Relaxed structures: R-3c LaAlO3(01-12) on F-43m GaP(100)

1 cell of LaAlO3(01-12) on 2 of GaP(100), with [2-1-10] along [001]; the film is strained by +1.8% and +1.6% in the plane and −1.0% along its normal. The learned potential PET-MAD placed the film on the substrate, for up to three pairs of terminations. DFT then relaxed up to 6 Å on each side of the interface, with the rest of the substrate held and the rest of the film rigid, and the same atoms of each slab alone.

The interface (10 Al, 14 Ga, 10 La, 30 O and 14 P atoms), relaxed in r2SCAN+rVV10:
78
Lattice="3.8427 3.8427 0 -3.8427 3.8427 0 0 0 51.2" pbc="T T F"
Ga 1.922 1.923 6.798
P -1.916 3.591 6.928
P 1.925 4.096 6.928
Ga -3.838 3.842 8.375
Ga 0.003 3.841 8.376
P 0.007 1.92 9.76
P -0.002 5.763 9.759
Ga -1.92 1.922 11.107
Ga -1.917 5.763 11.115
P -1.921 3.843 12.468
P 1.921 3.843 12.468
Ga 0 0 13.827
Ga 0 3.843 13.827
P 0 1.921 15.185
P 0 5.764 15.185
Ga -1.921 1.921 16.544
Ga 1.921 1.921 16.544
P -1.921 3.843 17.902
P 1.921 3.843 17.902
Ga 0.015 3.845 19.259
Ga 3.824 3.855 19.268
P 0.004 1.937 20.625
P -0.035 5.765 20.617
Ga -1.95 1.994 21.942
Ga -1.934 5.672 22.028
P 2.094 3.888 23.192
P -2.113 3.788 23.562
Ga 0.073 3.644 24.172
O 0.562 2.696 25.677
La 2.897 4.715 25.906
O 2.842 2.878 27.403
O 0.943 4.793 27.427
Al 0.846 2.854 27.495
O 0.825 0.843 27.65
O -1.114 2.768 27.74
Al 0.851 6.628 27.74
La -1.103 4.739 29.341
O 1.004 2.916 29.384
La 2.758 4.733 29.478
O 0.676 6.523 29.5
O -1.07 2.905 31.148
O 0.758 0.89 31.19
Al 0.847 2.81 31.298
Al 0.841 6.647 31.329
O 0.945 4.727 31.419
O -1.081 6.549 31.446
O 0.7 2.688 33.178
O -2.853 2.917 33.176
La -1.081 4.72 33.177
La 2.769 4.732 33.177
O 2.771 2.905 34.91
O 0.748 4.722 34.936
Al 0.849 2.8 35.048
Al 0.849 6.643 35.049
O -1.073 2.699 35.188
O -2.89 4.72 35.161
O 0.998 2.91 36.919
La -1.066 4.725 36.919
La 2.769 4.713 36.919
O 0.707 6.524 36.92
O 0.755 0.872 38.678
O -1.065 2.897 38.652
Al 0.856 2.793 38.791
Al 0.857 6.636 38.79
O 0.96 4.712 38.904
O -1.066 6.534 38.93
O -2.826 2.935 40.589
La 2.794 4.707 40.617
O 0.711 2.671 40.725
La -1.036 4.718 40.762
Al 0.889 6.655 42.343
O 2.84 2.843 42.403
O 0.884 4.771 42.42
O 0.782 0.789 42.675
O -1.138 2.671 42.684
Al 0.767 2.691 42.657
La 2.567 4.497 44.155
O 1.089 3.007 44.421

The strained slab of R-3c LaAlO3(01-12) alone (10 Al, 10 La and 30 O atoms), relaxed in r2SCAN+rVV10:
50
Lattice="3.8427 3.8427 0 -3.8427 3.8427 0 0 0 32" pbc="T T F"
O 0.539 2.591 6.619
La -0.962 1.082 6.897
O 2.801 2.947 8.341
Al 0.868 2.905 8.378
O 0.886 4.839 8.36
O 0.775 0.857 8.636
O -1.18 2.793 8.658
Al 0.773 6.66 8.704
O 0.954 2.957 10.314
La -1.146 4.748 10.284
La 2.711 4.761 10.427
O 0.629 6.528 10.458
O 0.713 0.912 12.134
O -1.115 2.927 12.096
Al 0.803 2.833 12.239
Al 0.792 6.666 12.279
O 2.715 2.727 12.395
O 0.898 4.748 12.368
O 0.653 2.709 14.127
O -2.9 2.938 14.125
La -1.128 4.741 14.126
La 2.722 4.753 14.126
O 2.724 2.926 15.859
O 0.7 4.743 15.885
Al 0.802 2.821 15.997
Al 0.802 6.663 15.997
O -1.12 2.72 16.137
O -2.938 4.74 16.11
O 0.95 2.931 17.867
La -1.113 4.745 17.868
La 2.722 4.733 17.868
O 0.66 6.544 17.869
O 0.708 0.893 19.627
O -1.112 2.918 19.601
Al 0.809 2.813 19.739
Al 0.809 6.656 19.739
O 0.913 4.733 19.852
O -1.113 6.555 19.879
O -2.873 2.955 21.538
La 2.747 4.728 21.565
O 0.664 2.691 21.674
La -1.083 4.739 21.71
Al 0.842 6.676 23.291
O 2.793 2.864 23.351
O 0.836 4.792 23.368
O 0.735 0.809 23.624
O -1.185 2.691 23.633
Al 0.72 2.712 23.605
La 2.52 4.518 25.104
O 1.041 3.028 25.369

The interface (10 Al, 14 Ga, 10 La, 30 O and 14 P atoms), relaxed in r2SCAN+rVV10:
78
Lattice="3.8427 3.8427 0 -3.8427 3.8427 0 0 0 51.84" pbc="T T F"
P -1.919 3.831 6.621
Ga -3.376 3.841 8.314
Ga -0.467 3.842 8.318
P 0.002 1.92 9.596
P 0 5.765 9.596
Ga 1.923 1.947 10.976
Ga 1.922 5.737 10.975
P -1.922 3.842 12.318
P 1.921 3.842 12.345
Ga 0 0 13.685
Ga 0 3.843 13.685
P 0 1.921 15.043
P 0 5.764 15.043
Ga -1.921 1.921 16.402
Ga 1.921 1.921 16.402
P -1.921 3.843 17.76
P 1.921 3.843 17.76
Ga 0 0 19.119
Ga 0 3.843 19.119
P 0.006 1.906 20.471
P -0.013 5.78 20.483
Ga -1.925 1.985 21.819
Ga -1.924 5.716 21.864
P 1.851 3.862 23.15
P -1.696 3.808 23.282
Ga 0.048 0.463 24.024
Ga 0.435 3.836 25.053
P 0.163 1.714 25.851
O -0.016 5.044 26.329
La -2.196 3.158 26.835
O -0.179 7.015 28.329
Al -0.152 5.051 28.384
O 1.767 5.176 28.404
Al -0.199 1.241 28.517
O -0.207 3.143 28.504
O -2.1 4.97 28.505
La 1.755 3.144 30.19
O -0.261 1.119 30.32
O -0.07 5.172 30.272
La -2.105 3.146 30.358
O -2.082 5.178 32.031
O -0.26 3.15 32.053
Al -0.158 1.232 32.173
Al -0.17 5.067 32.155
O 1.757 4.972 32.293
O -0.06 6.993 32.267
O -0.015 1.34 34.024
La 1.756 3.143 34.024
La -2.079 3.155 34.024
O -0.305 4.954 34.025
O 1.765 5.17 35.757
O -0.258 6.987 35.783
Al -0.156 1.222 35.896
Al -0.156 5.066 35.896
O -0.053 3.142 36.009
O -2.079 4.964 36.035
O -0.298 1.103 37.767
La -2.079 3.135 37.766
La 1.771 3.147 37.766
O -0.008 5.175 37.766
O -0.251 3.137 39.525
O -2.07 5.163 39.499
Al -0.149 1.216 39.638
Al -0.149 5.058 39.638
O 1.772 4.957 39.777
O -0.046 6.978 39.751
O 0.012 1.357 41.436
La -2.054 3.13 41.464
La 1.801 3.141 41.609
O -0.295 4.936 41.572
Al -0.116 1.235 43.19
O 1.835 5.109 43.25
O -0.122 7.037 43.267
O -0.223 3.054 43.522
O -2.143 4.936 43.531
Al -0.238 4.957 43.504
La -2.281 2.919 45.003
O 0.083 5.273 45.268
